Relaxed point defects in CoSi2 (Fm-3m)

Each is one defect in a periodic cell, named by the atoms that it adds and removes. Nearby atoms may have rearranged, and its site needn't be the most stable one. Unless it was free, the lattice is the bulk crystal's, which may come from another functional.

Al in place of one Co atom (AlCo19Si40), relaxed in r2SCAN:
60
Lattice="-2.6575 5.315 7.9724 7.9724 5.315 2.6575 2.6575 5.315 -7.9724" pbc="T T T"
Si 4.089 6.739 -6.542
Si 1.329 3.985 -3.964
Si 1.329 6.645 -3.964
Si 3.989 6.642 -3.96
Si 6.618 9.303 -3.984
Si 9.199 9.206 -3.883
Co 2.656 5.315 -2.655
Co 5.315 7.972 -2.657
Co 7.969 10.63 -2.648
Si 6.641 6.642 -1.354
Si 1.431 9.206 -1.432
Si 1.329 4.003 -1.325
Si 3.986 3.986 -1.332
Si 1.329 6.627 -1.325
Si 3.986 6.644 -1.332
Si 4.012 9.303 -1.331
Si 6.641 9.301 -1.329
Si 6.641 11.959 -1.329
Al 0 0 0
Co 2.658 2.656 -0.003
Co 0 5.315 0
Co 5.305 5.315 -0.004
Co 2.658 7.974 -0.003
Co 7.97 7.97 -0.001
Co 5.317 10.63 0.002
Co 7.97 13.289 -0.001
Si 6.541 6.739 1.227
Si 1.325 4.003 1.329
Si 3.964 3.985 1.329
Si 1.325 6.627 1.329
Si 3.964 6.645 1.329
Si 4.009 9.3 1.328
Si 6.647 9.318 1.328
Si 6.647 11.942 1.328
Si 4.009 11.96 1.328
Si 1.432 9.206 1.431
Co 0.003 2.656 2.658
Co 2.655 5.315 2.656
Co 0.003 7.974 2.658
Co 5.314 7.97 2.66
Co 2.667 10.63 2.661
Co 5.314 13.289 2.66
Si 1.332 3.986 3.986
Si 1.332 6.644 3.986
Si 3.96 6.642 3.989
Si 1.331 9.303 4.012
Si 3.986 9.301 3.989
Si 6.643 9.318 3.982
Si 6.643 11.942 3.982
Si 3.986 11.959 3.989
Si 6.542 6.739 4.089
Co 0.004 5.315 5.305
Co 2.657 7.972 5.315
Co 5.317 10.63 5.312
Si -1.227 6.739 6.541
Si 1.354 6.642 6.641
Si 3.984 9.303 6.618
Si 6.643 9.3 6.621
Si 6.643 11.96 6.621
Si 3.883 9.206 9.199

Al in place of one Si atom (AlCo20Si39), relaxed in r2SCAN:
60
Lattice="-2.6575 5.315 7.9724 7.9724 5.315 2.6575 2.6575 5.315 -7.9724" pbc="T T T"
Al 3.986 6.644 -6.644
Si 1.329 3.986 -3.988
Si 3.987 6.646 -3.989
Si 6.642 9.301 -3.987
Si 9.299 9.295 -3.982
Co 2.655 5.316 -2.661
Co 5.316 7.976 -2.656
Co 7.971 10.627 -2.657
Si 4.003 4 -1.35
Si 1.325 3.992 -1.331
Si 1.326 6.643 -1.33
Si 3.984 6.646 -1.337
Si 6.644 6.65 -1.329
Si 1.33 9.295 -1.331
Si 3.986 9.301 -1.327
Si 6.644 9.301 -1.329
Si 6.644 11.953 -1.329
Si 9.296 11.957 -1.327
Co 2.694 2.695 -0.036
Co 5.313 5.321 -0.009
Co 2.658 7.967 -0.004
Co 7.972 7.976 -0.002
Co 5.316 10.627 -0.001
Co 7.964 13.282 0.002
Si 1.329 3.988 1.329
Si 3.988 3.992 1.33
Si 1.329 6.644 1.329
Si 3.988 6.645 1.326
Si 6.642 6.645 1.324
Si 1.329 9.3 1.329
Si 3.989 9.295 1.325
Si 6.646 9.301 1.329
Si 3.983 11.957 1.328
Si 6.636 11.956 1.331
Co -0.036 2.695 2.694
Co 2.661 5.32 2.658
Co -0.001 7.967 2.661
Co 5.319 7.972 2.655
Co 2.694 10.592 2.694
Co 7.969 10.635 2.657
Co 5.311 13.287 2.66
Si 1.332 3.992 3.989
Si -1.326 6.646 3.994
Si 1.331 6.643 3.988
Si 3.994 6.641 3.984
Si 6.647 6.642 3.987
Si 1.327 9.295 3.988
Si 4.007 9.287 4.003
Si 6.642 9.307 3.985
Si 3.988 11.96 3.991
Si 6.642 11.96 3.989
Co 0.002 5.316 5.319
Co 2.666 7.967 5.313
Co 5.317 10.636 5.324
Si -1.329 6.646 6.647
Si 1.333 6.642 6.642
Si 3.986 9.301 6.644
Si 6.627 9.315 6.665
Si 3.965 9.287 9.285
Co 5.279 10.592 10.594
